Relaxed structures from a DFT study of Bi on Si's site at the Frank partial of interstitial type in Si (Fd-3m)

They can include metastable forms and reference structures, such as a clean host or a free molecule. Learned potentials proposed many of the starting structures, and made any amorphous part.

The defect in the dipole's cell (BiSi623, charge +1), relaxed in r2SCAN:
624
Lattice="20.0514 -20.3168 -0.0005 20.2121 20.3168 -0.0013 0 0 15.3992" pbc="T T T"
Si 25.358 -12.395 0.02
Si 18.647 -9.759 0.017
Si 14.129 -9.145 0.002
Si 20.895 -9.016 0.039
Si 14.136 -6.758 0.041
Si 25.548 6.796 0.039
Si 18.794 9.022 0.039
Si 25.576 9.19 0.001
Si 21.042 9.774 0.017
Si 14.336 12.397 0.021
Si 25.371 -10.053 0.059
Si 27.656 -9.527 0.103
Si 27.653 -7.146 0.119
Si 20.913 -6.667 0.079
Si 29.92 -6.576 0.132
Si 23.191 -5.99 0.1
Si 16.37 -5.892 0.066
Si 23.22 -3.619 0.14
Si 16.38 -3.514 0.117
Si 11.797 -2.809 0.119
Si 18.658 -2.737 0.128
Si 21.025 2.75 0.127
Bi 27.982 2.739 0.102
Si 23.301 3.541 0.116
Si 16.445 3.605 0.14
Si 23.316 5.92 0.065
Si 16.49 5.98 0.1
Si 9.776 6.559 0.132
Si 18.768 6.671 0.078
Si 12.039 7.14 0.119
Si 12.037 9.52 0.103
Si 14.32 10.054 0.059
Si 29.944 -4.184 0.177
Si 25.508 -2.939 0.167
Si 18.704 -0.365 0.192
Si 20.98 0.378 0.193
Si 14.16 2.894 0.167
Si 9.756 4.163 0.176
Si 25.449 -0.526 0.283
Si 14.171 0.474 0.279
Si 11.911 -0.294 0.424
Si 27.751 -0.053 0.464
Si 8.299 -1.337 1.472
Si 31.379 1.351 1.473
Si 6.011 -1.135 1.596
Si 33.672 1.149 1.603
Si 19.748 -19.147 1.75
Si 35.846 -1.945 1.739
Si 33.736 -1.114 1.657
Si 5.952 1.126 1.655
Si 3.843 1.956 1.738
Si 37.814 1.981 1.732
Si 22.087 18.351 1.731
Si 19.941 19.159 1.749
Si 17.569 -15.994 1.836
Si 6.383 -4.764 1.839
Si 8.502 -3.632 1.839
Si 33.352 4.795 1.85
Si 22.128 16.01 1.834
Si 24.119 -16.062 1.869
Si 19.762 -15.203 1.854
Si 26.442 -13.254 1.945
Si 13.093 -13.196 1.869
Si 19.756 -12.872 1.897
Si 15.275 -12.223 1.888
Si 21.99 -12.146 1.919
Si 15.276 -9.866 1.925
Si 10.81 -9.564 1.891
Si 17.504 -9.015 1.946
Si 10.853 -7.186 1.887
Si 33.332 -4.736 1.899
Si 35.625 -4.246 1.87
Si 31.246 3.654 1.864
Si 6.362 4.738 1.897
Si 28.845 7.228 1.893
Si 22.19 9.036 1.945
Si 28.883 9.607 1.891
Si 24.417 9.895 1.923
Si 17.703 12.155 1.919
Si 24.427 12.252 1.885
Si 19.937 12.885 1.896
Si 26.611 13.228 1.864
Si 13.252 13.254 1.946
Si 19.934 15.216 1.853
Si 28.739 -10.445 2.032
Si 22.008 -9.812 1.961
Si 24.283 -9.19 1.986
Si 31.003 -7.504 2.044
Si 24.301 -6.829 2.023
Si 17.516 -6.654 1.988
Si 12.976 -6.026 1.97
Si 19.778 -5.883 2.008
Si 12.964 -3.591 2.035
Si 15.225 -2.734 2.05
Si 19.874 3.532 2.049
Si 19.908 5.895 2.007
Si 26.706 6.088 1.98
Si 13.105 6.206 2.047
Si 22.169 6.674 1.988
Si 15.384 6.827 2.021
Si 8.693 7.493 2.042
Si 15.407 9.19 1.986
Si 17.681 9.82 1.961
Si 10.955 10.436 2.032
Si 26.582 -6.22 2.05
Si 26.614 -3.816 2.091
Si 19.806 -3.52 2.05
Si 22.094 -2.793 2.071
Si 22.111 -0.415 2.128
Si 17.566 0.423 2.125
Si 24.418 2.744 2.066
Si 17.588 2.799 2.067
Si 10.79 3.155 2.136
Si 13.067 3.8 2.083
Si 28.904 -3.219 2.154
Si 15.3 -0.34 2.177
Si 24.377 0.344 2.192
Si 26.629 3.672 2.192
Si 10.875 0.719 2.424
Si 28.835 -0.806 2.497
Si 8.824 -0.068 3.334
Si 30.877 0.071 3.338
Si 5.034 -1.925 3.543
Si 34.655 1.941 3.547
Si 32.546 -1.594 3.58
Si 2.88 -1.157 3.646
Si 36.809 1.17 3.647
Si 7.152 1.596 3.574
Si 20.759 -18.342 3.679
Si 36.844 -1.143 3.663
Si 2.845 1.155 3.663
Si 18.93 18.355 3.678
Si 20.835 -16.001 3.775
Si 23.051 -15.263 3.797
Si 16.486 -15.223 3.77
Si 23.079 -12.95 3.841
Si 16.438 -12.902 3.809
Si 18.649 -12.096 3.826
Si 11.957 -10.224 3.816
Si 9.705 -6.535 3.802
Si 5.179 -4.214 3.755
Si 9.725 -4.146 3.787
Si 32.249 -3.88 3.822
Si 7.445 3.88 3.819
Si 29.97 4.18 3.783
Si 34.536 4.232 3.767
Si 29.995 6.57 3.804
Si 32.13 7.729 3.795
Si 27.736 10.26 3.817
Si 21.047 12.114 3.825
Si 27.782 12.623 3.795
Si 23.259 12.924 3.806
Si 16.613 12.959 3.841
Si 23.223 15.245 3.764
Si 16.643 15.273 3.798
Si 18.859 16.013 3.774
Si 25.358 -12.396 3.87
Si 25.371 -10.053 3.909
Si 18.65 -9.756 3.868
Si 14.118 -9.16 3.852
Si 20.898 -9.011 3.889
Si 14.132 -6.768 3.892
Si 20.919 -6.66 3.929
Si 16.366 -5.897 3.917
Si 23.318 5.917 3.917
Si 16.49 5.98 3.949
Si 18.768 6.671 3.929
Si 25.548 6.81 3.904
Si 18.794 9.022 3.888
Si 25.572 9.199 3.856
Si 21.041 9.774 3.867
Si 14.32 10.055 3.909
Si 14.336 12.398 3.871
Si 27.656 -9.528 3.954
Si 27.653 -7.148 3.973
Si 29.921 -6.581 3.989
Si 23.198 -5.976 3.951
Si 29.944 -4.192 4.045
Si 23.238 -3.6 3.992
Si 16.377 -3.518 3.968
Si 25.524 -2.897 4.022
Si 11.797 -2.809 3.97
Si 18.655 -2.739 3.979
Si 18.701 -0.368 4.043
Si 20.975 0.376 4.046
Si 21.012 2.749 3.985
Si 27.903 2.823 4.006
Si 14.16 2.894 4.017
Si 23.282 3.535 3.985
Si 16.445 3.605 3.99
Si 9.756 4.163 4.026
Si 9.776 6.559 3.982
Si 12.039 7.14 3.969
Si 12.038 9.52 3.954
Si 25.512 -0.475 4.137
Si 14.171 0.473 4.129
Si 11.911 -0.294 4.274
Si 27.77 0.29 4.29
Si 8.299 -1.337 5.321
Si 31.389 1.349 5.327
Si 6.011 -1.135 5.446
Si 33.678 1.147 5.449
Si 33.74 -1.115 5.51
Si 5.952 1.126 5.505
Si 19.748 -19.147 5.6
Si 35.849 -1.946 5.591
Si 3.843 1.956 5.588
Si 37.814 1.981 5.583
Si 22.087 18.352 5.581
Si 19.94 19.16 5.599
Si 24.12 -16.062 5.718
Si 17.572 -15.994 5.689
Si 19.764 -15.202 5.705
Si 13.085 -13.204 5.715
Si 19.758 -12.871 5.747
Si 15.268 -12.228 5.736
Si 10.808 -9.569 5.739
Si 10.853 -7.191 5.736
Si 6.383 -4.762 5.689
Si 33.332 -4.735 5.75
Si 35.626 -4.246 5.72
Si 8.501 -3.632 5.689
Si 31.193 3.65 5.682
Si 6.363 4.738 5.747
Si 33.312 4.786 5.687
Si 28.838 7.22 5.735
Si 28.885 9.599 5.738
Si 24.425 12.256 5.737
Si 19.936 12.886 5.746
Si 26.609 13.23 5.714
Si 19.934 15.217 5.703
Si 22.128 16.011 5.683
Si 26.442 -13.254 5.794
Si 21.992 -12.144 5.769
Si 15.273 -9.871 5.774
Si 22.01 -9.809 5.811
Si 24.285 -9.185 5.836
Si 17.502 -9.016 5.796
Si 17.516 -6.655 5.838
Si 12.975 -6.029 5.82
Si 26.717 6.054 5.819
Si 22.169 6.674 5.838
Si 22.188 9.036 5.795
Si 15.407 9.19 5.835
Si 17.681 9.82 5.81
Si 24.413 9.901 5.777
Si 17.703 12.155 5.769
Si 13.252 13.255 5.796
Si 28.74 -10.445 5.882
Si 31.004 -7.505 5.898
Si 24.305 -6.822 5.872
Si 26.586 -6.208 5.898
Si 19.778 -5.882 5.857
Si 26.622 -3.8 5.936
Si 12.963 -3.593 5.884
Si 19.808 -3.519 5.899
Si 22.096 -2.79 5.919
Si 15.224 -2.736 5.9
Si 24.462 2.747 5.901
Si 17.583 2.798 5.919
Si 19.867 3.532 5.904
Si 26.723 3.613 5.901
Si 13.066 3.799 5.932
Si 19.908 5.895 5.857
Si 13.105 6.205 5.897
Si 15.384 6.827 5.871
Si 8.694 7.493 5.892
Si 10.955 10.435 5.884
Si 28.9 -3.159 5.989
Si 22.118 -0.413 5.976
Si 15.298 -0.341 6.027
Si 17.563 0.422 5.975
Si 24.383 0.35 6.031
Si 10.789 3.155 5.985
Si 28.815 -0.717 6.288
Si 10.875 0.719 6.274
Si 8.824 -0.068 7.184
Si 30.865 0.078 7.189
Si 5.034 -1.923 7.393
Si 32.537 -1.588 7.428
Si 7.152 1.596 7.424
Si 34.653 1.941 7.397
Si 20.759 -18.342 7.53
Si 2.879 -1.157 7.497
Si 36.844 -1.142 7.515
Si 2.844 1.155 7.513
Si 36.808 1.171 7.497
Si 18.93 18.355 7.53
Si 20.84 -16.001 7.623
Si 23.054 -15.262 7.646
Si 16.472 -15.225 7.614
Si 5.178 -4.212 7.604
Si 9.725 -4.147 7.636
Si 29.967 4.171 7.628
Si 34.515 4.231 7.601
Si 29.99 6.563 7.647
Si 32.125 7.725 7.641
Si 27.781 12.62 7.642
Si 23.222 15.249 7.614
Si 16.644 15.272 7.647
Si 18.859 16.013 7.624
Si 16.435 -12.904 7.656
Si 23.081 -12.949 7.69
Si 25.359 -12.393 7.72
Si 18.647 -12.097 7.675
Si 11.955 -10.228 7.664
Si 18.649 -9.757 7.717
Si 14.116 -9.161 7.701
Si 20.898 -9.009 7.738
Si 14.132 -6.77 7.741
Si 9.704 -6.536 7.65
Si 32.249 -3.874 7.67
Si 7.444 3.88 7.669
Si 25.556 6.796 7.738
Si 18.793 9.022 7.738
Si 25.575 9.189 7.699
Si 21.039 9.775 7.716
Si 27.736 10.257 7.662
Si 21.046 12.115 7.675
Si 14.337 12.398 7.721
Si 23.256 12.929 7.655
Si 16.614 12.959 7.691
Si 25.373 -10.051 7.758
Si 27.657 -9.524 7.803
Si 27.654 -7.142 7.819
Si 20.92 -6.659 7.778
Si 29.918 -6.562 7.832
Si 23.199 -5.973 7.8
Si 16.366 -5.898 7.766
Si 23.24 -3.597 7.84
Si 16.378 -3.518 7.817
Si 11.796 -2.81 7.819
Si 18.656 -2.739 7.828
Si 21.026 2.75 7.827
Si 27.899 2.825 7.815
Si 23.305 3.533 7.816
Si 16.44 3.605 7.839
Si 23.323 5.915 7.764
Si 16.488 5.98 7.799
Si 9.776 6.558 7.832
Si 18.766 6.672 7.778
Si 12.04 7.138 7.819
Si 12.038 9.518 7.803
Si 14.321 10.054 7.759
Si 29.938 -4.164 7.878
Si 25.527 -2.889 7.868
Si 18.703 -0.367 7.891
Si 20.978 0.378 7.892
Si 14.157 2.894 7.867
Si 9.756 4.162 7.876
Si 25.516 -0.467 7.98
Si 14.17 0.473 7.979
Si 11.91 -0.295 8.124
Si 27.774 0.305 8.131
Si 8.298 -1.337 9.171
Si 31.389 1.354 9.174
Si 6.011 -1.135 9.296
Si 33.676 1.148 9.3
Si 35.844 -1.945 9.44
Si 33.735 -1.114 9.358
Si 5.952 1.126 9.355
Si 3.843 1.957 9.438
Si 37.812 1.981 9.433
Si 22.087 18.351 9.432
Si 19.746 -19.147 9.451
Si 17.573 -15.994 9.528
Si 6.383 -4.762 9.538
Si 8.501 -3.631 9.537
Si 31.195 3.654 9.527
Si 33.313 4.788 9.534
Si 22.128 16.011 9.535
Si 19.94 19.16 9.45
Si 24.12 -16.061 9.569
Si 19.766 -15.201 9.55
Si 26.442 -13.253 9.644
Si 13.086 -13.202 9.561
Si 19.759 -12.871 9.595
Si 15.269 -12.227 9.584
Si 21.992 -12.144 9.618
Si 15.274 -9.87 9.622
Si 10.808 -9.568 9.587
Si 17.502 -9.016 9.645
Si 10.853 -7.19 9.585
Si 33.333 -4.734 9.597
Si 35.626 -4.246 9.569
Si 6.363 4.739 9.597
Si 28.838 7.222 9.578
Si 22.188 9.036 9.643
Si 28.885 9.601 9.585
Si 24.412 9.902 9.615
Si 17.703 12.155 9.619
Si 24.425 12.257 9.582
Si 19.936 12.886 9.596
Si 26.609 13.231 9.561
Si 13.252 13.256 9.645
Si 19.934 15.217 9.553
Si 28.74 -10.445 9.73
Si 22.011 -9.809 9.66
Si 24.286 -9.184 9.685
Si 31.003 -7.503 9.737
Si 24.306 -6.821 9.72
Si 17.516 -6.655 9.687
Si 26.586 -6.206 9.746
Si 12.975 -6.028 9.668
Si 19.779 -5.882 9.706
Si 12.964 -3.592 9.733
Si 19.809 -3.519 9.748
Si 15.224 -2.735 9.748
Si 24.462 2.748 9.744
Si 19.867 3.531 9.742
Si 26.722 3.615 9.708
Si 19.907 5.895 9.704
Si 26.717 6.056 9.663
Si 13.105 6.205 9.748
Si 22.168 6.674 9.682
Si 15.384 6.827 9.721
Si 8.694 7.494 9.741
Si 15.407 9.19 9.686
Si 17.681 9.82 9.661
Si 10.955 10.437 9.729
Si 26.623 -3.799 9.781
Si 28.901 -3.157 9.836
Si 22.097 -2.789 9.767
Si 22.118 -0.413 9.823
Si 17.564 0.422 9.823
Si 17.583 2.798 9.764
Si 10.789 3.155 9.836
Si 13.066 3.799 9.783
Si 15.299 -0.341 9.876
Si 24.382 0.351 9.873
Si 28.814 -0.713 10.13
Si 10.875 0.719 10.124
Si 8.824 -0.068 11.034
Si 30.863 0.082 11.036
Si 5.034 -1.925 11.243
Si 34.651 1.941 11.247
Si 32.533 -1.587 11.277
Si 2.88 -1.157 11.347
Si 36.807 1.17 11.348
Si 7.152 1.596 11.274
Si 20.758 -18.342 11.38
Si 36.841 -1.143 11.364
Si 2.844 1.155 11.363
Si 34.539 4.234 11.434
Si 18.928 18.355 11.379
Si 20.835 -16 11.473
Si 23.051 -15.263 11.496
Si 16.489 -15.222 11.458
Si 16.44 -12.901 11.503
Si 23.079 -12.95 11.54
Si 18.651 -12.095 11.523
Si 11.956 -10.222 11.513
Si 9.705 -6.534 11.499
Si 5.179 -4.214 11.455
Si 9.725 -4.145 11.485
Si 32.251 -3.877 11.518
Si 7.445 3.881 11.519
Si 29.97 4.184 11.47
Si 29.995 6.573 11.49
Si 32.13 7.732 11.487
Si 25.571 9.203 11.541
Si 27.736 10.263 11.507
Si 21.048 12.114 11.525
Si 27.781 12.625 11.49
Si 23.259 12.924 11.506
Si 16.613 12.959 11.541
Si 23.223 15.245 11.465
Si 16.643 15.273 11.497
Si 18.858 16.013 11.474
Si 25.358 -12.395 11.569
Si 25.372 -10.052 11.607
Si 18.651 -9.756 11.565
Si 14.118 -9.159 11.55
Si 20.899 -9.01 11.587
Si 14.132 -6.767 11.59
Si 20.92 -6.659 11.627
Si 23.199 -5.975 11.649
Si 16.367 -5.897 11.615
Si 27.901 2.825 11.622
Si 23.283 3.535 11.647
Si 23.317 5.918 11.611
Si 16.49 5.98 11.649
Si 18.768 6.671 11.627
Si 25.545 6.816 11.568
Si 18.794 9.022 11.588
Si 21.041 9.774 11.566
Si 14.32 10.055 11.608
Si 14.336 12.398 11.57
Si 27.656 -9.527 11.651
Si 27.653 -7.146 11.666
Si 29.919 -6.577 11.675
Si 29.944 -4.187 11.71
Si 23.239 -3.599 11.688
Si 16.378 -3.517 11.666
Si 25.526 -2.896 11.714
Si 11.797 -2.809 11.668
Si 18.655 -2.739 11.677
Si 18.702 -0.367 11.741
Si 20.977 0.377 11.739
Si 21.013 2.749 11.669
Si 14.16 2.894 11.717
Si 16.445 3.605 11.689
Si 9.756 4.163 11.726
Si 9.776 6.559 11.681
Si 12.039 7.14 11.669
Si 12.037 9.521 11.652
Si 25.509 -0.474 11.821
Si 14.171 0.474 11.829
Si 11.911 -0.294 11.974
Si 27.764 0.292 11.977
Si 8.299 -1.337 13.021
Si 31.384 1.352 13.027
Si 6.011 -1.135 13.146
Si 33.731 -1.115 13.208
Si 5.952 1.126 13.204
Si 33.675 1.148 13.152
Si 19.746 -19.147 13.3
Si 35.842 -1.945 13.29
Si 3.843 1.956 13.288
Si 37.812 1.981 13.283
Si 31.257 3.664 13.328
Si 22.087 18.351 13.281
Si 19.94 19.159 13.299
Si 24.119 -16.061 13.418
Si 17.569 -15.994 13.382
Si 19.762 -15.202 13.402
Si 13.096 -13.189 13.405
Si 19.757 -12.871 13.445
Si 15.278 -12.22 13.432
Si 10.81 -9.562 13.436
Si 10.853 -7.185 13.434
Si 6.383 -4.764 13.389
Si 33.331 -4.735 13.447
Si 35.625 -4.246 13.419
Si 8.502 -3.632 13.388
Si 26.624 3.691 13.405
Si 6.362 4.738 13.447
Si 33.359 4.804 13.368
Si 28.845 7.235 13.42
Si 28.882 9.611 13.431
Si 24.428 12.252 13.435
Si 19.937 12.885 13.446
Si 26.611 13.228 13.413
Si 19.934 15.216 13.403
Si 22.128 16.01 13.384
Si 26.442 -13.253 13.494
Si 21.991 -12.145 13.468
Si 15.278 -9.864 13.471
Si 22.009 -9.811 13.509
Si 24.285 -9.188 13.534
Si 17.505 -9.014 13.494
Si 17.517 -6.653 13.536
Si 12.976 -6.025 13.518
Si 26.703 6.103 13.498
Si 22.168 6.674 13.533
Si 22.19 9.036 13.494
Si 15.407 9.19 13.535
Si 17.681 9.82 13.51
Si 24.417 9.895 13.471
Si 17.703 12.155 13.469
Si 13.251 13.256 13.495
Si 28.739 -10.445 13.58
Si 31.002 -7.503 13.588
Si 24.303 -6.826 13.57
Si 26.586 -6.215 13.595
Si 19.779 -5.883 13.556
Si 26.623 -3.808 13.626
Si 12.964 -3.59 13.583
Si 19.807 -3.519 13.598
Si 22.095 -2.793 13.615
Si 15.225 -2.734 13.599
Si 24.42 2.747 13.579
Si 17.588 2.799 13.617
Si 19.874 3.532 13.597
Si 13.067 3.8 13.632
Si 19.908 5.895 13.555
Si 13.105 6.206 13.597
Si 15.384 6.827 13.571
Si 8.693 7.494 13.591
Si 10.955 10.437 13.58
Si 28.917 -3.206 13.669
Si 22.113 -0.414 13.673
Si 15.3 -0.339 13.726
Si 24.382 0.343 13.714
Si 17.566 0.423 13.673
Si 10.79 3.156 13.685
Si 28.836 -0.785 13.943
Si 10.875 0.719 13.973
Si 8.825 -0.068 14.884
Si 30.855 0.077 14.888
Si 5.035 -1.925 15.093
Si 32.531 -1.588 15.129
Si 7.152 1.596 15.124
Si 34.651 1.94 15.098
Si 20.759 -18.342 15.229
Si 2.88 -1.158 15.196
Si 36.843 -1.143 15.212
Si 2.845 1.155 15.212
Si 36.807 1.17 15.198
Si 18.929 18.355 15.228
Si 20.835 -16.001 15.323
Si 23.051 -15.263 15.346
Si 16.48 -15.225 15.314
Si 5.179 -4.214 15.304
Si 9.725 -4.145 15.336
Si 34.527 4.231 15.3
Si 30.227 4.331 15.311
Si 30.028 6.667 15.345
Si 32.167 7.771 15.34
Si 27.782 12.621 15.343
Si 23.224 15.245 15.314
Si 16.643 15.273 15.347
Si 18.858 16.013 15.324
Si 23.079 -12.95 15.39
Si 16.435 -12.903 15.356
Si 18.647 -12.098 15.375
Si 11.97 -10.194 15.364
Si 9.705 -6.535 15.35
Si 32.251 -3.877 15.371
Si 7.444 3.88 15.368
Si 27.738 10.256 15.363
Si 21.048 12.114 15.374
Si 23.259 12.924 15.356
Si 16.613 12.959 15.391
